Relaxed structures from a DFT study of these cases:
- the reaction Zr(hfac)* + F* + Hhfac(g) → Zr(hfac)2* + HF(g) at a top Zr atom (originally bonded to already come out onto the surface, 6.4 Å from its site, and has 6 F) on fluorinated monoclinic ZrO2(-111), with 18.0 F per nm²
- the reaction Zr(hfac)2* + 2 F* → Zr vacancy + ZrF2(hfac)2(g) at a top Zr atom (originally bonded to already come out onto the surface, 6.4 Å from its site, and has 6 F) on fluorinated monoclinic ZrO2(-111), with 18.0 F per nm²
- the reaction Zr* + 4 F* → Zr vacancy + ZrF4(g) at a top Zr atom (originally bonded to already come out onto the surface, 6.4 Å from its site, and has 6 F) on fluorinated monoclinic ZrO2(-111), with 18.0 F per nm²
- the reaction Zr* + 4 F* + 2 Hhfac(g) → Zr vacancy + ZrF2(hfac)2(g) + 2 HF(g) at a top Zr atom (originally bonded to already come out onto the surface, 6.4 Å from its site, and has 6 F) on fluorinated monoclinic ZrO2(-111), with 18.0 F per nm²
- a top Zr atom (originally bonded to already come out onto the surface, 6.4 Å from its site, and has 6 F) carrying 1 hfac (the surface has 1 F fewer) on fluorinated monoclinic ZrO2(-111), with 18.0 F per nm²
- a top Zr atom (originally bonded to already come out onto the surface, 6.4 Å from its site, and has 6 F) carrying 2 hfac (the surface has 2 F fewer) on fluorinated monoclinic ZrO2(-111), with 18.0 F per nm²

They can include metastable forms and reference structures, such as a clean host or a free molecule. Learned potentials proposed many of the starting structures, and made any amorphous part.

A slab (C10F58H2O52Zr36), relaxed in r2SCAN+rVV10 with the first 48 atoms held:
158
Lattice="11.9703 0 0 -4.9808 11.1149 0 0 0 30" pbc="T T F"
F 9.416 1.998 6.005
F 3.769 5.708 6.004
F -1.879 9.416 6
F 6.556 1.361 6.582
F 0.907 5.067 6.582
F 7.224 8.771 6.582
F 2.499 2.951 6.812
F 8.819 6.657 6.812
F 3.168 10.36 6.813
F -0.054 2.424 6.918
F 6.268 6.127 6.92
F 0.618 9.832 6.919
F 1.662 0.015 7.116
F 7.983 3.722 7.116
F 2.332 7.427 7.116
F 10.669 0.321 7.457
F 5.018 4.027 7.457
F -0.633 7.733 7.457
Zr 9.733 2.516 7.792
Zr 4.082 6.221 7.793
Zr -1.568 9.925 7.79
O 4.276 0.652 7.855
O -1.375 4.358 7.854
O 4.945 8.062 7.856
Zr 6.382 0.217 8.083
Zr 0.73 3.923 8.081
Zr 7.05 7.628 8.082
Zr 3.832 2.529 8.253
Zr -1.818 6.235 8.253
Zr 4.502 9.94 8.254
F 8.421 0.907 8.529
F 2.77 4.612 8.528
F -2.88 8.319 8.529
Zr 0.496 0.382 8.725
Zr 6.815 4.087 8.724
Zr 1.165 7.793 8.724
F 1.828 2.098 8.913
F 8.149 5.802 8.914
F 2.499 9.507 8.915
O 5.924 2.207 8.965
O 0.273 5.912 8.964
O 6.593 9.617 8.966
O -0.662 2.122 9.224
O 5.658 5.827 9.225
O 0.008 9.533 9.225
O 8.57 3.279 9.473
O 2.92 6.984 9.473
O -2.73 10.69 9.473
O 3.839 2.983 10.199
O -1.812 6.612 10.216
O 4.531 10.396 10.191
O 6.625 0.254 10.507
O 0.99 3.92 10.522
O 7.351 7.659 10.518
O 0.233 0.269 10.819
O 6.539 4.017 10.834
O 0.897 7.713 10.839
Zr 5.502 2.042 11.148
Zr -0.067 5.702 11.134
Zr 6.228 9.427 11.144
O 4.918 7.875 11.238
O 4.213 0.456 11.31
Zr -0.311 2.297 11.336
Zr 6.049 6.076 11.321
Zr 0.371 9.785 11.351
O 9.665 1.754 11.524
Zr 8.591 3.599 11.54
O -1.348 4.119 11.493
Zr 2.959 7.241 11.51
O 4.102 5.444 11.586
O -1.582 9.153 11.605
Zr -2.71 10.953 11.566
Zr 8.411 0.188 11.688
Zr 2.776 3.867 11.792
Zr -2.877 7.555 11.78
O 2.459 9.363 12.011
O 1.741 1.944 12.08
O 8.085 5.645 12.079
O 7.272 1.998 12.34
O 1.711 5.675 12.332
O -3.995 9.369 12.42
O 4.406 2.854 12.71
O -1.112 6.653 12.659
O 5.163 10.323 12.686
O -0.408 1.508 13.375
O 6.122 6.541 13.383
O 0.539 10.238 13.42
O 8.71 3.772 13.604
O 3.38 7.583 13.566
O -2.425 11.093 13.745
O 8.193 0.185 13.903
O -3.17 7.34 13.932
O 2.316 3.665 13.963
F 6.254 3.96 13.987
F 0.963 7.603 14.021
Zr 2.312 9.347 14.102
Zr 1.423 1.749 14.226
F 0.069 5.04 14.291
Zr 7.801 5.488 14.304
Zr 10.338 0.18 14.468
Zr 7.709 2.23 14.514
F 5.653 1.504 14.627
Zr -1.065 6.878 14.624
Zr 4.345 3.407 14.736
O 4.077 5.375 14.717
F 6.418 8.826 14.679
Zr 1.991 5.699 14.838
Zr 4.933 7.254 14.849
Zr -3.402 9.28 14.765
O -1.321 8.842 14.893
F -4.604 11.023 15.128
O 9.621 1.925 15.247
F 4.143 9.315 15.221
Zr -0.609 10.795 15.179
F 3.28 1.719 15.41
F -2.396 5.594 15.487
F 0.551 2.376 15.841
F 7.741 3.868 15.848
F 6.5 6.24 15.838
F 1.223 9.692 15.767
F 3.023 7.2 15.996
F 0.394 6.577 16.09
F -2.441 10.545 16.195
F 7.561 1.313 16.415
F 2.173 4.584 16.391
F -3.685 8.303 16.389
F 5.164 3.348 16.473
F 5.238 11.056 16.546
F 4.862 0.261 16.924
Zr 9.454 1.784 17.341
O 10.269 3.722 17.64
F -1.628 6.387 17.904
F 2.567 1.627 18.229
C -0.738 4.2 18.31
O 11.281 1.396 18.364
F 2.416 8.988 18.376
O 8.033 2.835 18.538
O 8.666 0.269 18.626
C 0.311 2.093 18.701
C -0.875 5.671 18.736
C 0.348 3.478 18.777
F 6.171 4.689 18.755
F 0.311 6.264 18.875
F 1.384 0.005 19.047
C 7.477 0.128 19.045
C 6.923 2.454 19.013
C 1.582 1.314 19.079
C 6.541 1.136 19.226
H 1.205 3.981 19.199
F 4.719 3.233 19.447
C 2.147 9.794 19.408
C 6.005 3.592 19.481
H 5.549 0.904 19.577
F 0.86 9.649 19.732
F -1.484 5.675 19.938
F 1.985 1.657 20.316
F 2.89 9.396 20.451
F 6.317 3.887 20.76

A slab (C10F58H2O52Zr36), relaxed in r2SCAN+rVV10 with the first 48 atoms held:
158
Lattice="11.9703 0 0 -4.9808 11.1149 0 0 0 30" pbc="T T F"
F 9.416 1.998 6.005
F 3.769 5.708 6.004
F -1.879 9.416 6
F 6.556 1.361 6.582
F 0.907 5.067 6.582
F 7.224 8.771 6.582
F 2.499 2.951 6.812
F 8.819 6.657 6.812
F 3.168 10.36 6.813
F -0.054 2.424 6.918
F 6.268 6.127 6.92
F 0.618 9.832 6.919
F 1.662 0.015 7.116
F 7.983 3.722 7.116
F 2.332 7.427 7.116
F 10.669 0.321 7.457
F 5.018 4.027 7.457
F -0.633 7.733 7.457
Zr 9.733 2.516 7.792
Zr 4.082 6.221 7.793
Zr -1.568 9.925 7.79
O 4.276 0.652 7.855
O -1.375 4.358 7.854
O 4.945 8.062 7.856
Zr 6.382 0.217 8.083
Zr 0.73 3.923 8.081
Zr 7.05 7.628 8.082
Zr 3.832 2.529 8.253
Zr -1.818 6.235 8.253
Zr 4.502 9.94 8.254
F 8.421 0.907 8.529
F 2.77 4.612 8.528
F -2.88 8.319 8.529
Zr 0.496 0.382 8.725
Zr 6.815 4.087 8.724
Zr 1.165 7.793 8.724
F 1.828 2.098 8.913
F 8.149 5.802 8.914
F 2.499 9.507 8.915
O 5.924 2.207 8.965
O 0.273 5.912 8.964
O 6.593 9.617 8.966
O -0.662 2.122 9.224
O 5.658 5.827 9.225
O 0.008 9.533 9.225
O 8.57 3.279 9.473
O 2.92 6.984 9.473
O -2.73 10.69 9.473
O 3.84 2.991 10.195
O -1.815 6.609 10.218
O 4.533 10.397 10.189
O 6.624 0.258 10.505
O 0.985 3.919 10.518
O 7.36 7.654 10.524
O 0.235 0.269 10.821
O 6.541 4.016 10.834
O 0.893 7.714 10.834
Zr 5.503 2.045 11.149
Zr -0.067 5.702 11.133
Zr 6.23 9.421 11.137
O 4.921 7.872 11.207
O 4.212 0.456 11.295
Zr -0.319 2.297 11.335
Zr 6.048 6.075 11.325
Zr 0.37 9.787 11.345
O 9.662 1.751 11.512
Zr 8.588 3.589 11.549
O -1.351 4.118 11.501
Zr 2.958 7.248 11.506
O 4.108 5.447 11.602
O -1.585 9.153 11.604
Zr -2.707 10.954 11.567
Zr 8.406 0.188 11.687
Zr 2.773 3.874 11.784
Zr -2.873 7.553 11.784
O 2.448 9.367 11.996
O 1.727 1.955 12.089
O 8.084 5.632 12.1
O 7.274 1.998 12.348
O 1.712 5.684 12.317
O -3.991 9.372 12.426
O 4.385 2.836 12.697
O -1.109 6.657 12.66
O 5.159 10.31 12.676
O -0.429 1.506 13.384
O 6.131 6.593 13.38
O 0.539 10.242 13.419
O 3.425 7.64 13.537
O 8.74 3.743 13.632
O -2.396 11.102 13.733
O 8.195 0.171 13.889
F 6.232 4.011 13.881
O -3.163 7.342 13.944
O 2.33 3.69 13.968
F 0.978 7.594 14.032
Zr 2.312 9.356 14.094
Zr 1.429 1.767 14.22
F 0.065 5.043 14.286
Zr 7.79 5.49 14.3
Zr 10.385 0.121 14.462
Zr 7.736 2.224 14.541
F 5.672 1.537 14.621
Zr -1.064 6.883 14.624
Zr 4.363 3.436 14.716
O 4.07 5.411 14.733
F 6.396 8.917 14.667
Zr 4.929 7.285 14.842
Zr -3.379 9.295 14.753
Zr 1.975 5.684 14.877
O -1.307 8.848 14.896
F -4.535 11.064 15.103
Zr -0.601 10.819 15.175
F 4.121 9.348 15.266
F 3.29 1.74 15.388
O 9.565 1.757 15.364
F -2.392 5.591 15.51
F 0.546 2.456 15.793
F 7.618 3.919 15.784
F 6.507 6.295 15.829
F 1.245 9.737 15.774
F 2.975 7.246 15.956
F 0.373 6.57 16.104
F -2.417 10.55 16.191
F 2.161 4.597 16.436
F -3.72 8.35 16.383
F 7.446 1.379 16.499
F 5.119 3.397 16.468
F 5.492 10.938 16.571
F 4.856 0.303 16.918
Zr 9.338 1.36 17.44
O 9.443 3.486 17.652
F 8.432 5.831 18.041
F -1.538 6.673 17.971
F 1.969 1.509 18.146
C -1.728 4.299 18.173
O 3.654 10.597 18.229
F 1.315 8.345 18.287
O 11.186 1.674 18.374
C -2.302 5.696 18.489
C -0.027 2.678 18.605
C -0.417 4.002 18.555
F 3.438 8.058 18.636
C 2.591 10.265 18.831
H 0.262 4.785 18.856
C 1.392 2.301 19.047
C 2.368 8.752 19.008
O 8.019 1.905 19.057
F 2.158 3.378 19.227
C 6.627 0.018 19.357
C 6.938 1.366 19.441
F 5.889 3.478 19.473
F -2.309 5.859 19.823
H 0.719 10.756 19.76
C 5.963 2.328 20.133
F 1.328 1.633 20.211
F 4.737 1.804 20.226
F 2.111 8.471 20.296
F 6.401 2.583 21.38

A slab (C10F58H2O52Zr36), relaxed in r2SCAN+rVV10 with the first 48 atoms held:
158
Lattice="11.9703 0 0 -4.9808 11.1149 0 0 0 30" pbc="T T F"
F 9.416 1.998 6.005
F 3.769 5.708 6.004
F -1.879 9.416 6
F 6.556 1.361 6.582
F 0.907 5.067 6.582
F 7.224 8.771 6.582
F 2.499 2.951 6.812
F 8.819 6.657 6.812
F 3.168 10.36 6.813
F -0.054 2.424 6.918
F 6.268 6.127 6.92
F 0.618 9.832 6.919
F 1.662 0.015 7.116
F 7.983 3.722 7.116
F 2.332 7.427 7.116
F 10.669 0.321 7.457
F 5.018 4.027 7.457
F -0.633 7.733 7.457
Zr 9.733 2.516 7.792
Zr 4.082 6.221 7.793
Zr -1.568 9.925 7.79
O 4.276 0.652 7.855
O -1.375 4.358 7.854
O 4.945 8.062 7.856
Zr 6.382 0.217 8.083
Zr 0.73 3.923 8.081
Zr 7.05 7.628 8.082
Zr 3.832 2.529 8.253
Zr -1.818 6.235 8.253
Zr 4.502 9.94 8.254
F 8.421 0.907 8.529
F 2.77 4.612 8.528
F -2.88 8.319 8.529
Zr 0.496 0.382 8.725
Zr 6.815 4.087 8.724
Zr 1.165 7.793 8.724
F 1.828 2.098 8.913
F 8.149 5.802 8.914
F 2.499 9.507 8.915
O 5.924 2.207 8.965
O 0.273 5.912 8.964
O 6.593 9.617 8.966
O -0.662 2.122 9.224
O 5.658 5.827 9.225
O 0.008 9.533 9.225
O 8.57 3.279 9.473
O 2.92 6.984 9.473
O -2.73 10.69 9.473
O 3.839 2.982 10.198
O -1.811 6.611 10.216
O 4.53 10.396 10.191
O 6.625 0.254 10.506
O 0.991 3.921 10.524
O 7.35 7.659 10.518
O 0.232 0.268 10.819
O 6.539 4.017 10.834
O 0.898 7.712 10.839
Zr 5.501 2.042 11.148
Zr -0.068 5.702 11.135
Zr 6.228 9.427 11.145
O 4.918 7.876 11.241
O 4.213 0.455 11.309
Zr -0.31 2.297 11.336
Zr 6.049 6.076 11.322
Zr 0.371 9.785 11.351
O 9.665 1.754 11.523
Zr 8.591 3.599 11.539
O -1.348 4.119 11.492
Zr 2.96 7.241 11.51
O 4.101 5.445 11.581
O -1.582 9.153 11.604
Zr -2.71 10.952 11.566
Zr 8.41 0.189 11.687
Zr 2.777 3.866 11.792
Zr -2.877 7.555 11.78
O 2.459 9.365 12.011
O 1.741 1.94 12.077
O 8.085 5.645 12.078
O 7.271 1.997 12.34
O 1.713 5.676 12.337
O -3.995 9.368 12.42
O 4.406 2.853 12.711
O -1.112 6.654 12.66
O 5.162 10.323 12.686
O -0.409 1.51 13.375
O 6.124 6.541 13.381
O 0.537 10.239 13.421
O 8.707 3.772 13.603
O 3.372 7.582 13.57
O -2.424 11.092 13.745
O 8.192 0.187 13.903
O -3.17 7.339 13.932
O 2.313 3.662 13.955
F 6.252 3.957 13.99
F 0.959 7.605 14.023
Zr 2.31 9.351 14.1
Zr 1.423 1.748 14.225
F 0.068 5.038 14.286
Zr 7.8 5.488 14.302
Zr 10.337 0.184 14.468
Zr 7.706 2.231 14.513
F 5.65 1.504 14.631
Zr -1.064 6.876 14.626
Zr 4.341 3.408 14.74
O 4.08 5.374 14.693
F 6.417 8.823 14.678
Zr 1.995 5.699 14.823
Zr 4.931 7.254 14.848
Zr -3.403 9.278 14.766
O -1.322 8.84 14.899
F -4.606 11.02 15.124
O 9.619 1.928 15.246
F 4.141 9.314 15.222
Zr -0.612 10.793 15.183
F 3.278 1.719 15.411
F -2.395 5.591 15.485
F 0.549 2.375 15.838
F 7.741 3.868 15.848
F 6.495 6.238 15.837
F 1.223 9.692 15.768
F 3.039 7.185 16.002
F 0.402 6.566 16.087
F -2.446 10.546 16.195
F 7.56 1.314 16.415
F 2.198 4.571 16.369
F -3.689 8.301 16.39
F 5.162 3.357 16.475
F 5.238 11.061 16.546
F 4.858 0.259 16.928
Zr 9.452 1.789 17.339
O 10.263 3.731 17.635
F -1.629 6.401 17.887
F 2.567 1.649 18.212
C -0.744 4.212 18.301
O 11.282 1.409 18.361
F 2.421 8.999 18.367
O 8.031 2.844 18.536
O 8.662 0.278 18.626
C 0.312 2.109 18.691
C -0.886 5.683 18.728
C 0.347 3.494 18.764
F 6.177 4.703 18.76
F 0.298 6.276 18.881
F 1.393 0.024 19.036
C 7.47 0.138 19.04
C 6.922 2.465 19.011
C 1.586 1.334 19.066
C 6.536 1.147 19.222
H 1.204 4.001 19.181
F 4.719 3.25 19.443
C 2.135 9.804 19.395
C 6.006 3.604 19.482
H 5.544 0.917 19.573
F 0.843 9.659 19.697
F -1.51 5.686 19.921
F 1.993 1.68 20.302
F 2.861 9.406 20.45
F 6.316 3.892 20.763

A slab (C10F58H2O52Zr36), relaxed in r2SCAN+rVV10 with the first 48 atoms held:
158
Lattice="11.9703 0 0 -4.9808 11.1149 0 0 0 30" pbc="T T F"
F 9.416 1.998 6.005
F 3.769 5.708 6.004
F -1.879 9.416 6
F 6.556 1.361 6.582
F 0.907 5.067 6.582
F 7.224 8.771 6.582
F 2.499 2.951 6.812
F 8.819 6.657 6.812
F 3.168 10.36 6.813
F -0.054 2.424 6.918
F 6.268 6.127 6.92
F 0.618 9.832 6.919
F 1.662 0.015 7.116
F 7.983 3.722 7.116
F 2.332 7.427 7.116
F 10.669 0.321 7.457
F 5.018 4.027 7.457
F -0.633 7.733 7.457
Zr 9.733 2.516 7.792
Zr 4.082 6.221 7.793
Zr -1.568 9.925 7.79
O 4.276 0.652 7.855
O -1.375 4.358 7.854
O 4.945 8.062 7.856
Zr 6.382 0.217 8.083
Zr 0.73 3.923 8.081
Zr 7.05 7.628 8.082
Zr 3.832 2.529 8.253
Zr -1.818 6.235 8.253
Zr 4.502 9.94 8.254
F 8.421 0.907 8.529
F 2.77 4.612 8.528
F -2.88 8.319 8.529
Zr 0.496 0.382 8.725
Zr 6.815 4.087 8.724
Zr 1.165 7.793 8.724
F 1.828 2.098 8.913
F 8.149 5.802 8.914
F 2.499 9.507 8.915
O 5.924 2.207 8.965
O 0.273 5.912 8.964
O 6.593 9.617 8.966
O -0.662 2.122 9.224
O 5.658 5.827 9.225
O 0.008 9.533 9.225
O 8.57 3.279 9.473
O 2.92 6.984 9.473
O -2.73 10.69 9.473
O 3.838 2.982 10.199
O -1.812 6.611 10.216
O 4.53 10.396 10.191
O 6.625 0.253 10.507
O 0.99 3.921 10.524
O 7.35 7.659 10.518
O 0.232 0.268 10.819
O 6.539 4.017 10.835
O 0.898 7.712 10.839
Zr 5.501 2.042 11.148
Zr -0.068 5.703 11.135
Zr 6.228 9.427 11.144
O 4.918 7.876 11.24
O 4.213 0.455 11.309
Zr -0.311 2.297 11.336
Zr 6.049 6.076 11.321
Zr 0.371 9.785 11.351
O 9.665 1.754 11.524
Zr 8.591 3.599 11.539
O -1.348 4.119 11.492
Zr 2.96 7.241 11.51
O 4.102 5.445 11.583
O -1.582 9.153 11.605
Zr -2.71 10.952 11.566
Zr 8.411 0.189 11.687
Zr 2.776 3.866 11.792
Zr -2.877 7.555 11.78
O 2.459 9.364 12.011
O 1.741 1.941 12.079
O 8.086 5.645 12.078
O 7.271 1.997 12.34
O 1.712 5.676 12.335
O -3.995 9.368 12.42
O 4.406 2.853 12.711
O -1.112 6.653 12.66
O 5.163 10.323 12.686
O -0.409 1.509 13.375
O 6.124 6.541 13.381
O 0.537 10.238 13.421
O 8.708 3.772 13.604
O 3.374 7.582 13.569
O -2.424 11.092 13.745
O 8.192 0.186 13.903
O -3.169 7.339 13.932
O 2.314 3.662 13.957
F 6.253 3.958 13.989
F 0.96 7.604 14.024
Zr 2.311 9.35 14.101
Zr 1.424 1.748 14.225
F 0.069 5.038 14.288
Zr 7.801 5.488 14.303
Zr 10.338 0.182 14.468
Zr 7.707 2.23 14.513
F 5.651 1.504 14.631
Zr -1.064 6.876 14.625
Zr 4.342 3.407 14.739
O 4.079 5.374 14.698
F 6.417 8.825 14.679
Zr 1.995 5.698 14.827
Zr 4.932 7.254 14.848
Zr -3.402 9.279 14.765
O -1.321 8.84 14.899
F -4.605 11.021 15.126
O 9.619 1.926 15.247
F 4.14 9.314 15.222
Zr -0.611 10.794 15.182
F 3.279 1.719 15.411
F -2.396 5.591 15.485
F 0.549 2.376 15.838
F 7.742 3.867 15.849
F 6.496 6.238 15.837
F 1.223 9.692 15.768
F 3.037 7.187 16.001
F 0.4 6.568 16.089
F -2.445 10.546 16.195
F 7.56 1.313 16.416
F 2.194 4.574 16.376
F -3.689 8.302 16.389
F 5.163 3.356 16.474
F 5.239 11.059 16.546
F 4.86 0.26 16.927
Zr 9.451 1.786 17.339
O 10.261 3.727 17.636
F -1.631 6.397 17.89
F 2.563 1.641 18.215
C -0.746 4.208 18.304
O 11.281 1.405 18.362
F 2.421 8.992 18.37
O 8.031 2.838 18.539
O 8.663 0.272 18.625
C 0.31 2.105 18.696
C -0.888 5.679 18.731
C 0.343 3.49 18.771
F 6.176 4.697 18.768
F 0.296 6.272 18.884
F 1.389 0.021 19.048
C 7.471 0.132 19.041
C 6.922 2.458 19.014
C 1.584 1.331 19.072
C 6.538 1.14 19.226
H 1.198 3.997 19.191
F 4.717 3.24 19.444
C 2.138 9.797 19.398
C 6.004 3.596 19.486
H 5.546 0.909 19.578
F 0.847 9.652 19.705
F -1.512 5.682 19.924
F 1.993 1.683 20.305
F 2.868 9.4 20.451
F 6.312 3.881 20.768

A slab (C10F58H2O52Zr36), relaxed in r2SCAN+rVV10 with the first 48 atoms held:
158
Lattice="11.9703 0 0 -4.9808 11.1149 0 0 0 30" pbc="T T F"
F 9.416 1.998 6.005
F 3.769 5.708 6.004
F -1.879 9.416 6
F 6.556 1.361 6.582
F 0.907 5.067 6.582
F 7.224 8.771 6.582
F 2.499 2.951 6.812
F 8.819 6.657 6.812
F 3.168 10.36 6.813
F -0.054 2.424 6.918
F 6.268 6.127 6.92
F 0.618 9.832 6.919
F 1.662 0.015 7.116
F 7.983 3.722 7.116
F 2.332 7.427 7.116
F 10.669 0.321 7.457
F 5.018 4.027 7.457
F -0.633 7.733 7.457
Zr 9.733 2.516 7.792
Zr 4.082 6.221 7.793
Zr -1.568 9.925 7.79
O 4.276 0.652 7.855
O -1.375 4.358 7.854
O 4.945 8.062 7.856
Zr 6.382 0.217 8.083
Zr 0.73 3.923 8.081
Zr 7.05 7.628 8.082
Zr 3.832 2.529 8.253
Zr -1.818 6.235 8.253
Zr 4.502 9.94 8.254
F 8.421 0.907 8.529
F 2.77 4.612 8.528
F -2.88 8.319 8.529
Zr 0.496 0.382 8.725
Zr 6.815 4.087 8.724
Zr 1.165 7.793 8.724
F 1.828 2.098 8.913
F 8.149 5.802 8.914
F 2.499 9.507 8.915
O 5.924 2.207 8.965
O 0.273 5.912 8.964
O 6.593 9.617 8.966
O -0.662 2.122 9.224
O 5.658 5.827 9.225
O 0.008 9.533 9.225
O 8.57 3.279 9.473
O 2.92 6.984 9.473
O -2.73 10.69 9.473
O 3.838 2.968 10.197
O -1.818 6.655 10.197
O 4.534 10.39 10.212
O 6.669 0.247 10.545
O 0.972 3.882 10.493
O 7.368 7.65 10.575
O 0.244 0.308 10.826
O 6.56 4 10.827
O 0.872 7.726 10.827
Zr 5.547 2.03 11.128
Zr -0.072 5.716 11.118
O 4.936 7.858 11.207
Zr 6.205 9.429 11.158
O 4.24 0.465 11.274
Zr -0.283 2.35 11.282
O -1.402 4.142 11.369
Zr 6.04 6.073 11.364
Zr 0.397 9.774 11.353
Zr 8.614 3.54 11.497
Zr -2.671 10.989 11.514
O 9.733 1.736 11.596
O 4.125 5.432 11.621
Zr 2.955 7.243 11.55
O -1.585 9.157 11.603
Zr 8.453 0.131 11.791
Zr 2.784 3.902 11.798
Zr -2.856 7.564 11.775
O 2.434 9.324 12.032
O 1.734 1.912 12.149
O 8.097 5.566 12.131
O 1.704 5.67 12.139
O 7.347 1.983 12.359
O -3.961 9.438 12.403
O 4.477 2.899 12.652
O -1.201 6.581 12.657
O 5.229 10.285 12.737
F -0.308 2.58 13.4
O 6.051 6.479 13.447
O 0.476 10.177 13.415
O 3.487 7.627 13.56
O 2.703 0.009 13.691
F 8.87 3.673 13.721
O -3.237 7.462 13.939
F 0.789 7.634 13.919
O 3.147 11.105 13.915
O 2.467 3.736 13.953
Zr 1.444 1.803 14.249
Zr 7.701 5.519 14.227
Zr 2.214 9.154 14.161
O 6.482 3.875 14.26
F 0.139 5.118 14.27
O 0.237 0.185 14.477
Zr -3.456 9.521 14.49
O 5.63 1.42 14.624
Zr 7.545 1.984 14.58
Zr 4.571 3.314 14.635
Zr -1.106 6.925 14.613
Zr 5.254 10.835 14.786
F 6.477 8.876 14.914
F 9.673 1.657 15.006
O -1.451 8.886 14.954
Zr 4.772 7.056 15.128
Zr -0.585 10.849 15.097
O 3.987 5.213 15.25
F 3.238 1.757 15.409
F -2.476 5.57 15.412
F 3.977 9.229 15.409
Zr 1.818 5.174 15.506
F 0.911 3.06 15.763
F 6.724 6.237 15.848
F 2.5 7.149 15.751
F 1.044 9.627 15.8
F -2.7 10.6 16.11
F 0.124 6.43 16.225
F 7.469 0.691 16.333
F 7.642 3.04 16.368
F 5.126 3.073 16.674
F 5.622 10.772 16.673
F 4.897 0.473 16.947
F 4.85 7.447 17.006
F 2.127 4.709 17.305
Zr 6.443 1.833 17.831
F -0.876 2.046 18.046
F 1.5 8.347 18.351
O 8.444 1.805 18.609
F 7.274 6.373 18.632
F 2.002 2.105 18.71
O 6.702 3.728 18.793
C 9.232 0.858 18.881
O 1.581 11.109 18.881
C 10.686 1.317 19.084
O 4.738 1.999 19.097
C 2.549 10.314 19.092
C 3.894 10.639 19.068
C 5.86 4.568 19.218
H 4.647 9.889 19.249
F 11.523 0.295 19.256
C 4.049 3.021 19.391
C 4.506 4.332 19.436
C 2.102 8.884 19.418
C 6.482 5.919 19.601
H 3.848 5.133 19.733
C 2.597 2.688 19.757
F 3.128 8.098 19.758
F 5.557 6.842 19.869
F 1.896 3.771 20.097
F 10.743 2.09 20.182
F 1.228 8.894 20.43
F 7.229 5.745 20.704
F 2.57 1.83 20.784
